Relaxed structures: Mo0.5W0.5S2 on BiTeI

In the stack, the two sheets are strained by up to about 3% to share a cell.

The stack (Bi9I9Mo8S32Te9W8), relaxed in r2SCAN+rVV10:
75
Lattice="12.8847 0 0 -6.4418 11.1582 0 0 0 24.4409" pbc="T T F"
Te 2.147 1.239 6.969
Te 6.442 1.239 6.971
Te 10.737 1.239 6.97
Te 0 4.959 6.971
Te 4.295 4.959 6.971
Te 8.59 4.959 6.971
Te -2.147 8.678 6.971
Te 2.147 8.678 6.971
Te 6.442 8.678 6.97
Bi 0 0 8.713
Bi 4.294 0.001 8.71
Bi 8.59 0.002 8.708
Bi 2.148 3.718 8.71
Bi 6.443 3.72 8.711
Bi 10.735 3.718 8.711
Bi -0.001 7.438 8.705
Bi 4.297 7.438 8.708
Bi 8.589 7.437 8.711
I 0 2.475 10.822
I 4.294 2.479 10.822
I 8.59 2.484 10.82
I -2.156 6.194 10.814
I 2.151 6.191 10.808
I 6.447 6.196 10.82
I -4.299 9.92 10.822
I -0.005 9.925 10.808
I 4.304 9.923 10.814
S 1.925 1.102 14.33
S 5.141 1.093 14.333
S 8.365 1.094 14.338
S 11.578 1.096 14.331
S 0.314 3.898 14.339
S 3.525 3.893 14.333
S 6.755 3.89 14.33
S 9.972 3.889 14.329
S -1.29 6.684 14.348
S 5.139 6.683 14.338
S 8.361 6.678 14.329
S -2.901 9.468 14.339
S 3.527 9.466 14.35
S 6.745 9.465 14.331
S 1.915 6.682 14.354
S 0.311 9.461 14.352
Mo 0.305 0.167 15.876
W 3.538 0.173 15.877
Mo 6.747 0.166 15.886
W 9.98 0.173 15.883
Mo -1.306 2.956 15.877
W 1.927 2.963 15.877
Mo 5.136 2.956 15.876
W 8.37 2.963 15.875
Mo -2.916 5.746 15.879
Mo 3.526 5.746 15.886
W 0.317 5.753 15.89
W 6.759 5.753 15.875
Mo -4.527 8.535 15.877
W -1.294 8.543 15.889
Mo 1.915 8.535 15.897
W 5.148 8.542 15.882
S 1.925 1.103 17.42
S 5.137 1.1 17.425
S 8.368 1.106 17.424
S 11.583 1.099 17.424
S 0.314 3.889 17.425
S 3.529 3.886 17.425
S 6.757 3.892 17.419
S 9.97 3.888 17.422
S -1.298 6.681 17.429
S 1.919 6.675 17.437
S 5.149 6.681 17.424
S 8.359 6.677 17.423
S -2.91 9.472 17.425
S 0.306 9.469 17.436
S 3.538 9.473 17.431
S 6.751 9.469 17.424
